Relaxed structures from a DFT study of SiPh(OMe)3 adsorbed on Si(100)-(2×1), with one H on each dimer atom

They can include metastable forms and reference structures, such as a clean host or a free molecule. Learned potentials proposed many of the starting structures, and made any amorphous part.

A slab (C9H62O3Si113), relaxed in r2SCAN+rVV10 with the first 64 atoms held:
187
Lattice="15.3747 0 0 0 15.3747 0 0 0 34" pbc="T T F"
H 1.139 0 5.006
H 2.704 0 5.006
H 4.983 0 5.006
H 6.548 0 5.006
H 8.827 0 5.006
H 10.392 0 5.006
H 12.671 0 5.006
H 14.235 0 5.006
H 1.137 3.844 5
H 2.707 3.844 5
H 4.98 3.844 5
H 6.551 3.844 5
H 8.824 3.844 5
H 10.395 3.844 5
H 12.668 3.844 5
H 14.238 3.844 5
H 1.139 7.687 5.006
H 2.704 7.687 5.006
H 4.983 7.687 5.006
H 6.548 7.687 5.006
H 8.827 7.687 5.006
H 10.392 7.687 5.006
H 12.671 7.687 5.006
H 14.235 7.687 5.006
H 1.137 11.531 5
H 2.707 11.531 5
H 4.98 11.531 5
H 6.551 11.531 5
H 8.824 11.531 5
H 10.395 11.531 5
H 12.668 11.531 5
H 14.238 11.531 5
Si 0 0 5.928
Si 3.844 0 5.928
Si 7.687 0 5.928
Si 11.531 0 5.928
Si 0 3.844 5.928
Si 3.844 3.844 5.928
Si 7.687 3.844 5.928
Si 11.531 3.844 5.928
Si 0 7.687 5.928
Si 3.844 7.687 5.928
Si 7.687 7.687 5.928
Si 11.531 7.687 5.928
Si 0 11.531 5.928
Si 3.844 11.531 5.928
Si 7.687 11.531 5.928
Si 11.531 11.531 5.928
Si 0 1.922 7.287
Si 3.844 1.922 7.287
Si 7.687 1.922 7.287
Si 11.531 1.922 7.287
Si 0 5.766 7.287
Si 3.844 5.766 7.287
Si 7.687 5.766 7.287
Si 11.531 5.766 7.287
Si 0 9.609 7.287
Si 3.844 9.609 7.287
Si 7.687 9.609 7.287
Si 11.531 9.609 7.287
Si 0 13.453 7.287
Si 3.844 13.453 7.287
Si 7.687 13.453 7.287
Si 11.531 13.453 7.287
Si 1.922 1.956 8.645
Si 5.766 1.956 8.644
Si 9.609 1.955 8.645
Si 13.453 1.956 8.645
Si 1.922 5.733 8.645
Si 5.766 5.733 8.645
Si 9.609 5.733 8.644
Si 13.453 5.732 8.645
Si 1.922 9.642 8.644
Si 5.766 9.642 8.643
Si 9.609 9.643 8.644
Si 13.453 9.642 8.644
Si 1.922 13.421 8.645
Si 5.766 13.42 8.643
Si 9.609 13.42 8.644
Si 13.453 13.421 8.644
Si 1.92 0.001 9.92
Si 5.768 0 9.916
Si 9.61 0 9.919
Si 13.453 0.001 9.918
Si 1.921 7.688 9.919
Si 5.768 7.688 9.918
Si 9.609 7.688 9.918
Si 13.454 7.687 9.918
Si 1.92 3.844 10.087
Si 5.766 3.844 10.086
Si 9.61 3.844 10.086
Si 13.455 3.844 10.088
Si 1.921 11.532 10.085
Si 5.768 11.53 10.084
Si 9.61 11.532 10.086
Si 13.451 11.531 10.083
Si 3.846 -0.001 11.23
Si 7.688 0.001 11.235
Si 11.532 0.001 11.234
Si 15.373 0.004 11.237
Si 0 7.685 11.235
Si 3.846 7.689 11.232
Si 7.688 7.687 11.236
Si 11.531 7.687 11.232
Si 0.001 3.846 11.493
Si 3.843 3.845 11.486
Si 7.688 3.845 11.488
Si 11.532 3.846 11.488
Si 3.846 11.53 11.483
Si 7.688 11.531 11.488
Si 11.532 11.532 11.488
Si 15.372 11.531 11.485
Si -0.001 1.815 12.735
Si 3.845 1.812 12.723
Si 7.688 1.814 12.729
Si 11.534 1.814 12.726
Si -0.001 5.877 12.734
Si 3.843 5.877 12.724
Si 7.69 5.875 12.731
Si 11.538 5.878 12.727
Si 3.845 9.502 12.725
Si 7.689 9.5 12.73
Si 11.533 9.499 12.723
Si 15.371 9.501 12.725
Si 3.847 13.559 12.722
Si 7.688 13.563 12.728
Si 11.533 13.564 12.729
Si 15.37 13.56 12.724
Si 1.926 1.19 13.937
Si 5.765 1.205 13.946
Si 9.612 1.206 13.946
Si 1.924 6.492 13.943
Si 5.764 6.482 13.945
Si 9.615 6.482 13.947
Si 1.92 8.896 13.941
Si 5.765 8.891 13.947
Si 9.613 8.891 13.946
Si 13.451 8.891 13.947
Si 1.922 14.161 13.935
Si 5.765 14.171 13.946
Si 9.61 14.173 13.947
Si 13.451 1.212 13.956
Si 13.455 6.481 13.959
Si 13.454 14.177 13.95
H 1.938 1.696 15.335
H 5.761 1.741 15.341
H 9.611 1.741 15.341
H 13.439 1.755 15.346
H 5.761 5.947 15.341
H 9.614 5.949 15.343
H 13.443 5.924 15.338
H 1.938 5.97 15.335
H 1.922 9.43 15.337
H 5.764 9.425 15.342
H 9.615 9.426 15.341
H 13.445 9.458 15.327
H 1.922 13.632 15.333
H 5.763 13.636 15.341
H 9.61 13.638 15.342
H 13.456 13.637 15.344
H 3.459 3.877 15.815
H 0.256 0.849 16.743
O 1.611 3.819 16.675
C 3.023 3.766 16.81
H 3.345 2.81 17.232
H 3.39 4.572 17.45
H 1.092 6.612 17.471
H 15.101 8.658 17.487
C 0.023 6.537 17.645
C 15.233 1.156 17.715
O 14.837 2.519 17.685
C 14.632 7.695 17.653
C 14.813 5.279 17.844
H 14.355 0.549 17.94
Si 0.499 3.765 17.859
C 13.26 7.616 17.871
H 12.659 8.518 17.873
C 13.431 5.222 18.062
C 12.661 6.38 18.078
H 12.955 4.258 18.206
H 11.592 6.316 18.243
H 0.621 0.974 18.479
O 1.372 3.613 19.238
C 0.754 3.584 20.516
H 0.062 2.74 20.602
H 0.203 4.51 20.708
H 1.536 3.476 21.267

A slab (C9H62O3Si113), relaxed in r2SCAN+rVV10 with the first 64 atoms held:
187
Lattice="15.3747 0 0 0 15.3747 0 0 0 34" pbc="T T F"
H 1.139 0 5.006
H 2.704 0 5.006
H 4.983 0 5.006
H 6.548 0 5.006
H 8.827 0 5.006
H 10.392 0 5.006
H 12.671 0 5.006
H 14.235 0 5.006
H 1.137 3.844 5
H 2.707 3.844 5
H 4.98 3.844 5
H 6.551 3.844 5
H 8.824 3.844 5
H 10.395 3.844 5
H 12.668 3.844 5
H 14.238 3.844 5
H 1.139 7.687 5.006
H 2.704 7.687 5.006
H 4.983 7.687 5.006
H 6.548 7.687 5.006
H 8.827 7.687 5.006
H 10.392 7.687 5.006
H 12.671 7.687 5.006
H 14.235 7.687 5.006
H 1.137 11.531 5
H 2.707 11.531 5
H 4.98 11.531 5
H 6.551 11.531 5
H 8.824 11.531 5
H 10.395 11.531 5
H 12.668 11.531 5
H 14.238 11.531 5
Si 0 0 5.928
Si 3.844 0 5.928
Si 7.687 0 5.928
Si 11.531 0 5.928
Si 0 3.844 5.928
Si 3.844 3.844 5.928
Si 7.687 3.844 5.928
Si 11.531 3.844 5.928
Si 0 7.687 5.928
Si 3.844 7.687 5.928
Si 7.687 7.687 5.928
Si 11.531 7.687 5.928
Si 0 11.531 5.928
Si 3.844 11.531 5.928
Si 7.687 11.531 5.928
Si 11.531 11.531 5.928
Si 0 1.922 7.287
Si 3.844 1.922 7.287
Si 7.687 1.922 7.287
Si 11.531 1.922 7.287
Si 0 5.766 7.287
Si 3.844 5.766 7.287
Si 7.687 5.766 7.287
Si 11.531 5.766 7.287
Si 0 9.609 7.287
Si 3.844 9.609 7.287
Si 7.687 9.609 7.287
Si 11.531 9.609 7.287
Si 0 13.453 7.287
Si 3.844 13.453 7.287
Si 7.687 13.453 7.287
Si 11.531 13.453 7.287
Si 1.921 1.954 8.643
Si 5.766 1.954 8.645
Si 9.609 1.955 8.645
Si 13.454 1.956 8.643
Si 1.921 5.733 8.643
Si 5.766 5.733 8.644
Si 9.609 5.733 8.645
Si 13.454 5.733 8.643
Si 1.921 9.645 8.642
Si 5.767 9.641 8.646
Si 9.608 9.641 8.645
Si 13.454 9.643 8.643
Si 1.922 13.42 8.645
Si 5.766 13.419 8.645
Si 9.609 13.419 8.645
Si 13.453 13.42 8.644
Si 1.923 0 9.919
Si 5.767 -0.001 9.919
Si 9.609 -0.001 9.919
Si 13.454 0.001 9.917
Si 1.918 7.69 9.914
Si 5.769 7.686 9.92
Si 9.606 7.686 9.921
Si 13.455 7.688 9.916
Si 1.92 3.842 10.083
Si 5.767 3.844 10.085
Si 9.609 3.844 10.085
Si 13.454 3.845 10.084
Si 1.923 11.531 10.088
Si 5.767 11.53 10.089
Si 9.607 11.53 10.088
Si 13.454 11.532 10.086
Si 0.001 0 11.235
Si 3.845 0 11.236
Si 11.533 0.002 11.232
Si 0 7.688 11.235
Si 3.839 7.693 11.224
Si 7.687 7.682 11.245
Si 11.534 7.69 11.227
Si 7.688 15.372 11.237
Si 0 3.845 11.487
Si 3.842 3.842 11.481
Si 7.688 3.848 11.489
Si 11.533 3.848 11.483
Si 0.001 11.53 11.489
Si 3.845 11.529 11.49
Si 7.687 11.525 11.495
Si 11.531 11.53 11.486
Si 0.001 1.814 12.727
Si 3.844 1.815 12.727
Si 7.687 1.815 12.725
Si 11.534 1.818 12.723
Si -0.001 5.876 12.729
Si 3.841 5.878 12.706
Si 7.693 5.87 12.746
Si 11.529 5.88 12.719
Si -0.001 9.5 12.731
Si 3.848 9.496 12.727
Si 7.686 9.494 12.738
Si 11.527 9.499 12.723
Si 0.002 13.562 12.728
Si 3.846 13.561 12.73
Si 7.69 13.559 12.733
Si 11.535 13.563 12.723
Si 1.923 1.206 13.947
Si 5.767 1.207 13.947
Si 9.612 1.212 13.94
Si 13.453 1.206 13.946
Si 1.927 6.482 13.941
Si 5.752 6.474 13.937
Si 13.449 6.485 13.944
Si 1.925 8.89 13.946
Si 13.448 8.893 13.945
Si 1.923 14.172 13.948
Si 9.616 14.18 13.941
Si 13.454 14.172 13.946
Si 9.621 6.486 13.958
Si 5.762 8.883 13.957
Si 9.612 8.893 13.95
Si 5.768 14.172 13.951
H 1.922 1.741 15.341
H 5.768 1.745 15.341
H 9.612 1.745 15.337
H 13.453 1.741 15.341
H 1.936 5.945 15.335
H 5.686 5.898 15.307
H 9.671 5.94 15.343
H 13.445 5.949 15.338
H 1.927 9.421 15.342
H 9.63 9.447 15.328
H 13.447 9.428 15.341
H 1.922 13.638 15.343
H 5.767 13.639 15.347
H 13.45 13.637 15.341
H 9.633 13.664 15.341
H 5.744 9.411 15.351
H 7.845 4.648 16.416
H 4.458 6.969 16.983
H 8.383 12.483 16.975
O 7.607 6.573 17.05
C 7.473 5.178 17.294
H 6.823 10.603 17.316
C 8.764 11.516 17.281
H 10.813 12.16 17.323
H 6.427 4.9 17.452
C 7.886 10.456 17.471
C 10.128 11.335 17.48
C 4.542 7.562 17.899
O 5.716 8.358 17.877
C 8.355 9.196 17.859
C 10.611 10.094 17.88
H 3.68 8.225 17.967
H 11.674 9.95 18.037
Si 7.22 7.76 18.095
C 9.731 9.035 18.066
H 8.051 4.88 18.171
H 10.121 8.067 18.365
H 4.534 6.885 18.761
O 7.35 7.066 19.573
H 6.062 8.213 20.745
C 7.073 7.795 20.761
H 7.787 8.614 20.894
H 7.16 7.112 21.605

A slab (C9H62O3Si113), relaxed in r2SCAN+rVV10 with the first 64 atoms held:
187
Lattice="15.3747 0 0 0 15.3747 0 0 0 34" pbc="T T F"
H 1.139 0 5.006
H 2.704 0 5.006
H 4.983 0 5.006
H 6.548 0 5.006
H 8.827 0 5.006
H 10.392 0 5.006
H 12.671 0 5.006
H 14.235 0 5.006
H 1.137 3.844 5
H 2.707 3.844 5
H 4.98 3.844 5
H 6.551 3.844 5
H 8.824 3.844 5
H 10.395 3.844 5
H 12.668 3.844 5
H 14.238 3.844 5
H 1.139 7.687 5.006
H 2.704 7.687 5.006
H 4.983 7.687 5.006
H 6.548 7.687 5.006
H 8.827 7.687 5.006
H 10.392 7.687 5.006
H 12.671 7.687 5.006
H 14.235 7.687 5.006
H 1.137 11.531 5
H 2.707 11.531 5
H 4.98 11.531 5
H 6.551 11.531 5
H 8.824 11.531 5
H 10.395 11.531 5
H 12.668 11.531 5
H 14.238 11.531 5
Si 0 0 5.928
Si 3.844 0 5.928
Si 7.687 0 5.928
Si 11.531 0 5.928
Si 0 3.844 5.928
Si 3.844 3.844 5.928
Si 7.687 3.844 5.928
Si 11.531 3.844 5.928
Si 0 7.687 5.928
Si 3.844 7.687 5.928
Si 7.687 7.687 5.928
Si 11.531 7.687 5.928
Si 0 11.531 5.928
Si 3.844 11.531 5.928
Si 7.687 11.531 5.928
Si 11.531 11.531 5.928
Si 0 1.922 7.287
Si 3.844 1.922 7.287
Si 7.687 1.922 7.287
Si 11.531 1.922 7.287
Si 0 5.766 7.287
Si 3.844 5.766 7.287
Si 7.687 5.766 7.287
Si 11.531 5.766 7.287
Si 0 9.609 7.287
Si 3.844 9.609 7.287
Si 7.687 9.609 7.287
Si 11.531 9.609 7.287
Si 0 13.453 7.287
Si 3.844 13.453 7.287
Si 7.687 13.453 7.287
Si 11.531 13.453 7.287
Si 1.922 1.955 8.645
Si 5.765 1.956 8.645
Si 9.61 1.955 8.644
Si 13.453 1.955 8.645
Si 1.922 5.733 8.645
Si 5.765 5.732 8.645
Si 9.609 5.733 8.644
Si 13.453 5.732 8.644
Si 1.922 9.642 8.645
Si 5.766 9.642 8.644
Si 9.609 9.642 8.644
Si 13.452 9.643 8.643
Si 1.922 13.42 8.644
Si 5.766 13.421 8.644
Si 9.61 13.419 8.644
Si 13.452 13.421 8.644
Si 1.922 0 9.919
Si 5.765 0 9.918
Si 9.611 0 9.917
Si 13.453 0 9.919
Si 1.924 7.687 9.92
Si 5.765 7.687 9.918
Si 9.609 7.688 9.919
Si 13.451 7.688 9.916
Si 1.923 3.844 10.087
Si 5.764 3.844 10.088
Si 9.609 3.844 10.085
Si 13.454 3.843 10.087
Si 1.923 11.531 10.086
Si 5.767 11.531 10.084
Si 9.609 11.531 10.087
Si 13.451 11.532 10.084
Si 0 0 11.235
Si 3.844 0.002 11.234
Si 7.689 0.001 11.23
Si 11.531 0.001 11.236
Si 3.846 7.684 11.237
Si 7.687 7.688 11.234
Si 11.531 7.687 11.235
Si 15.373 7.689 11.23
Si 0.002 3.842 11.488
Si 3.842 3.843 11.492
Si 7.688 3.843 11.486
Si 11.531 3.843 11.488
Si 3.848 11.532 11.485
Si 7.687 11.531 11.488
Si 11.531 11.532 11.489
Si 15.372 11.533 11.483
Si 0.005 1.812 12.731
Si 3.845 1.811 12.731
Si 7.684 1.811 12.723
Si 11.53 1.813 12.731
Si -0.001 5.877 12.723
Si 3.845 5.872 12.736
Si 7.686 5.874 12.725
Si 11.531 5.874 12.729
Si 3.849 9.502 12.725
Si 7.686 9.499 12.729
Si 11.531 9.5 12.728
Si 15.372 9.504 12.722
Si 0 13.56 12.726
Si 3.849 13.562 12.725
Si 7.686 13.564 12.724
Si 11.53 13.563 12.73
Si 1.926 1.194 13.949
Si 9.604 1.207 13.946
Si 13.455 1.205 13.947
Si 1.918 6.497 13.937
Si 9.607 6.481 13.946
Si 13.454 6.483 13.946
Si 1.922 8.901 13.935
Si 9.609 8.89 13.947
Si 13.454 8.892 13.946
Si 1.925 14.165 13.941
Si 5.768 14.177 13.947
Si 9.606 14.173 13.947
Si 13.454 14.171 13.947
Si 5.766 1.212 13.951
Si 5.769 6.475 13.955
Si 5.765 8.885 13.95
H 1.924 1.706 15.346
H 9.604 1.741 15.342
H 13.456 1.739 15.343
H 5.777 1.78 15.325
H 5.782 5.93 15.344
H 9.607 5.946 15.341
H 13.458 5.947 15.341
H 1.905 5.992 15.335
H 1.922 9.43 15.334
H 5.763 9.424 15.344
H 9.609 9.424 15.342
H 13.455 9.427 15.341
H 1.925 13.629 15.337
H 5.775 13.615 15.33
H 9.604 13.638 15.342
H 13.455 13.637 15.342
H 0.514 3.833 15.898
O 2.385 3.899 16.707
H 3.614 6.902 16.697
C 0.976 3.911 16.884
H 0.643 4.838 17.358
H 0.649 3.068 17.497
H 3.034 1.128 17.595
H 4.485 14.515 17.599
C 4.922 0.127 17.703
C 4.108 1.251 17.703
O 4.498 5.295 17.665
C 4.034 6.637 17.672
C 6.3 0.269 17.831
C 4.65 2.538 17.826
H 6.939 14.767 17.824
Si 3.523 4.002 17.864
H 4.882 7.29 17.879
C 6.858 1.536 17.958
C 6.039 2.66 17.956
H 6.48 3.647 18.042
H 7.932 1.649 18.052
H 3.268 6.793 18.438
O 2.677 4.114 19.263
C 3.324 4.172 20.526
H 3.974 5.05 20.599
H 3.926 3.275 20.701
H 2.556 4.237 21.296

A slab (C9H62O3Si113), relaxed in r2SCAN+rVV10 with the first 64 atoms held:
187
Lattice="15.3747 0 0 0 15.3747 0 0 0 34" pbc="T T F"
H 1.139 0 5.006
H 2.704 0 5.006
H 4.983 0 5.006
H 6.548 0 5.006
H 8.827 0 5.006
H 10.392 0 5.006
H 12.671 0 5.006
H 14.235 0 5.006
H 1.137 3.844 5
H 2.707 3.844 5
H 4.98 3.844 5
H 6.551 3.844 5
H 8.824 3.844 5
H 10.395 3.844 5
H 12.668 3.844 5
H 14.238 3.844 5
H 1.139 7.687 5.006
H 2.704 7.687 5.006
H 4.983 7.687 5.006
H 6.548 7.687 5.006
H 8.827 7.687 5.006
H 10.392 7.687 5.006
H 12.671 7.687 5.006
H 14.235 7.687 5.006
H 1.137 11.531 5
H 2.707 11.531 5
H 4.98 11.531 5
H 6.551 11.531 5
H 8.824 11.531 5
H 10.395 11.531 5
H 12.668 11.531 5
H 14.238 11.531 5
Si 0 0 5.928
Si 3.844 0 5.928
Si 7.687 0 5.928
Si 11.531 0 5.928
Si 0 3.844 5.928
Si 3.844 3.844 5.928
Si 7.687 3.844 5.928
Si 11.531 3.844 5.928
Si 0 7.687 5.928
Si 3.844 7.687 5.928
Si 7.687 7.687 5.928
Si 11.531 7.687 5.928
Si 0 11.531 5.928
Si 3.844 11.531 5.928
Si 7.687 11.531 5.928
Si 11.531 11.531 5.928
Si 0 1.922 7.287
Si 3.844 1.922 7.287
Si 7.687 1.922 7.287
Si 11.531 1.922 7.287
Si 0 5.766 7.287
Si 3.844 5.766 7.287
Si 7.687 5.766 7.287
Si 11.531 5.766 7.287
Si 0 9.609 7.287
Si 3.844 9.609 7.287
Si 7.687 9.609 7.287
Si 11.531 9.609 7.287
Si 0 13.453 7.287
Si 3.844 13.453 7.287
Si 7.687 13.453 7.287
Si 11.531 13.453 7.287
Si 1.922 1.956 8.644
Si 5.766 1.956 8.646
Si 9.609 1.955 8.645
Si 13.453 1.955 8.644
Si 1.923 5.732 8.645
Si 5.765 5.732 8.646
Si 9.609 5.732 8.645
Si 13.453 5.733 8.644
Si 1.921 9.642 8.643
Si 5.766 9.642 8.645
Si 9.609 9.641 8.644
Si 13.452 9.642 8.644
Si 1.922 13.422 8.644
Si 5.765 13.422 8.646
Si 9.609 13.42 8.643
Si 13.453 13.418 8.643
Si 1.924 0.003 9.919
Si 5.766 0.002 9.922
Si 9.609 -0.001 9.917
Si 13.454 -0.002 9.914
Si 1.921 7.688 9.917
Si 5.765 7.687 9.92
Si 9.608 7.687 9.918
Si 13.451 7.687 9.919
Si 1.925 3.843 10.089
Si 5.765 3.843 10.091
Si 9.607 3.843 10.088
Si 13.453 3.845 10.085
Si 1.92 11.531 10.083
Si 5.766 11.532 10.085
Si 9.61 11.53 10.084
Si 13.451 11.53 10.085
Si -0.001 -0.002 11.231
Si 3.844 0.007 11.238
Si 7.69 0 11.237
Si -0.001 7.688 11.233
Si 3.841 7.688 11.234
Si 7.687 7.686 11.235
Si 11.529 7.686 11.236
Si 11.533 15.373 11.229
Si 0 3.845 11.487
Si 3.845 3.842 11.497
Si 7.686 3.842 11.493
Si 11.531 3.844 11.486
Si -0.001 11.531 11.485
Si 3.842 11.532 11.482
Si 7.69 11.531 11.486
Si 11.53 11.53 11.487
Si 3.851 1.812 12.746
Si 7.688 1.809 12.735
Si 11.532 1.81 12.72
Si 15.373 1.811 12.723
Si 3.844 5.879 12.731
Si 7.683 5.875 12.731
Si 11.528 5.874 12.73
Si 15.373 5.876 12.726
Si 3.843 9.504 12.724
Si 7.688 9.501 12.725
Si 11.529 9.499 12.728
Si 15.372 9.502 12.725
Si -0.001 13.561 12.725
Si 3.843 13.561 12.719
Si 7.688 13.56 12.729
Si 11.53 13.562 12.725
Si 1.916 1.198 13.945
Si 9.615 1.206 13.947
Si 13.451 1.204 13.943
Si 1.918 6.491 13.945
Si 13.451 6.484 13.947
Si 1.921 8.898 13.944
Si 5.764 8.896 13.943
Si 9.607 8.89 13.948
Si 13.452 8.892 13.946
Si 1.923 14.165 13.943
Si 5.762 14.159 13.944
Si 9.61 14.171 13.948
Si 13.452 14.17 13.944
Si 5.775 1.192 13.965
Si 5.764 6.489 13.952
Si 9.605 6.481 13.951
H 1.884 1.721 15.343
H 13.45 1.739 15.337
H 9.641 1.757 15.333
H 9.605 5.948 15.347
H 13.454 5.95 15.342
H 1.907 5.967 15.343
H 5.759 5.959 15.344
H 1.92 9.432 15.338
H 5.765 9.435 15.336
H 9.607 9.428 15.342
H 13.453 9.427 15.34
H 1.924 13.631 15.338
H 5.746 13.596 15.325
H 9.622 13.62 15.337
H 13.451 13.636 15.339
H 5.797 1.716 15.358
H 3.752 4.055 15.498
H 3.858 2.598 16.501
C 3.91 3.691 16.517
O 5.18 4.143 16.953
H 3.115 4.077 17.16
H 9.153 15.312 17.293
H 7.087 6.25 17.417
C 8.137 0.178 17.584
H 8.495 2.292 17.637
H 7.495 13.503 17.6
C 7.766 1.502 17.781
C 7.206 14.535 17.761
C 5.905 14.844 18.145
C 6.461 1.835 18.161
C 5.539 0.795 18.346
Si 5.92 3.596 18.299
H 5.178 14.052 18.286
C 7.262 5.912 18.442
O 7.26 4.491 18.509
H 4.523 1.025 18.653
H 8.239 6.263 18.772
H 6.492 6.342 19.091
O 4.817 3.766 19.495
C 5.082 3.394 20.84
H 5.419 2.355 20.907
H 5.848 4.038 21.281
H 4.159 3.502 21.408

The free adsorbate (C9H14O3Si), relaxed in r2SCAN+rVV10:
27
C9H14O3Si
Si -0.47 0.541 -0.211
C 2.075 -0.723 -0.147
C 2.929 -1.819 -0.153
C 2.413 -3.102 -0.294
C 1.042 -3.287 -0.431
C 0.191 -2.19 -0.424
C 0.692 -0.889 -0.282
H 2.483 0.276 -0.046
H 3.998 -1.673 -0.051
H 3.079 -3.957 -0.302
H 0.638 -4.286 -0.547
H -0.877 -2.343 -0.54
C -0.634 0.753 2.45
O -1.3 0.632 1.202
H -0.006 -0.122 2.647
H -0.005 1.648 2.48
H -1.389 0.827 3.232
C -0.099 3.179 -0.433
O 0.459 1.874 -0.391
H -0.585 3.359 -1.396
H 0.708 3.9 -0.309
H -0.832 3.329 0.367
C -2.957 0.836 -1.273
O -1.613 0.385 -1.353
H -3.383 0.637 -0.288
H -3.019 1.909 -1.475
H -3.535 0.306 -2.03
